Relaxed structures: Pm-3m ScPt3(100) on P4/nmm BiOBr(001)

1 cell of ScPt3(100) on 1 of BiOBr(001), with [001] along [100]; the film is strained by −1.2% and −1.2% in the plane and +1.4% along its normal. The learned potential PET-MAD placed the film on the substrate, for up to three pairs of terminations. DFT then relaxed up to 6 Å on each side of the interface, with the rest of the substrate held and the rest of the film rigid, and the same atoms of each slab alone.

The interface (6 Bi, 6 Br, 6 O, 9 Pt and 3 Sc atoms), relaxed in r2SCAN+rVV10:
30
Lattice="3.9257 0 0 0 3.9257 0 0 0 48" pbc="T T F"
Br 1.959 0.004 6.672
Bi 3.92 1.962 8.265
O 3.923 0.003 9.506
O 1.96 1.964 9.506
Bi 1.96 0.003 10.752
Br 0 1.963 12.293
Br 1.963 0 14.846
Bi 0 1.963 16.394
O 0 0 17.642
O 1.963 1.963 17.642
Bi 1.963 0 18.891
Br 0 1.963 20.439
Br 1.963 0 22.992
Bi 3.924 1.963 24.526
O 3.924 0.001 25.78
O 1.961 1.963 25.78
Bi 1.962 0.001 27.008
Br 3.923 1.963 28.566
Sc 3.905 1.96 31.338
Pt 1.943 3.924 31.486
Pt 1.942 1.961 33.414
Pt 3.905 3.923 33.414
Sc 3.905 1.961 35.42
Pt 1.942 3.923 35.402
Pt 1.941 1.96 37.411
Pt 3.904 3.923 37.412
Pt 1.94 3.924 39.396
Sc 3.906 1.961 39.457
Pt 1.939 1.96 41.342
Pt 3.903 3.923 41.341

The strained slab of Pm-3m ScPt3(100) alone (9 Pt and 3 Sc atoms), relaxed in r2SCAN+rVV10:
12
Lattice="3.9257 0 0 0 3.9257 0 0 0 23.04" pbc="T T F"
Sc 3.903 1.961 6.596
Pt 1.94 3.924 6.641
Pt 1.94 1.961 8.592
Pt 3.903 3.924 8.592
Sc 3.903 1.961 10.605
Pt 1.94 3.924 10.58
Pt 1.94 1.961 12.591
Pt 3.903 3.924 12.592
Sc 3.904 1.961 14.637
Pt 1.939 3.924 14.576
Pt 1.937 1.96 16.521
Pt 3.901 3.923 16.521

The interface (6 Bi, 6 Br, 6 O, 9 Pt and 3 Sc atoms), relaxed in r2SCAN+rVV10:
30
Lattice="3.9257 0 0 0 3.9257 0 0 0 48" pbc="T T F"
Br 1.959 0.004 6.74
Bi 3.92 1.962 8.334
O 3.923 0.003 9.575
O 1.96 1.964 9.575
Bi 1.96 0.003 10.821
Br 0 1.963 12.361
Br 1.963 0 14.915
Bi 0 1.963 16.462
O 0 0 17.711
O 1.963 1.963 17.711
Bi 1.963 0 18.96
Br 0 1.963 20.507
Br 1.963 0 23.061
Bi 3.925 1.964 24.591
O 0.002 0.001 25.835
O 1.962 1.964 25.838
Bi 1.964 0.001 27.073
Br 0.001 1.965 28.611
Pt 1.96 0.023 31.336
Pt 3.923 1.987 31.293
Sc 1.96 1.984 33.194
Pt 3.922 0.021 33.254
Pt 1.96 0.021 35.232
Pt 3.922 1.984 35.243
Pt 3.923 0.022 37.231
Sc 1.959 1.982 37.235
Pt 1.96 0.02 39.251
Pt 3.922 1.984 39.251
Pt 3.921 0.018 41.225
Sc 1.959 1.983 41.322

The strained slab of Pm-3m ScPt3(100) alone (9 Pt and 3 Sc atoms), relaxed in r2SCAN+rVV10:
12
Lattice="3.9257 0 0 0 3.9257 0 0 0 23.04" pbc="T T F"
Pt 1.959 0.021 6.526
Pt 3.922 1.984 6.526
Pt 3.922 0.022 8.444
Sc 1.959 1.984 8.382
Pt 1.959 0.022 10.434
Pt 3.922 1.985 10.434
Pt 3.923 0.024 12.431
Sc 1.959 1.984 12.435
Pt 1.96 0.022 14.451
Pt 3.922 1.986 14.451
Pt 3.921 0.02 16.425
Sc 1.959 1.985 16.522
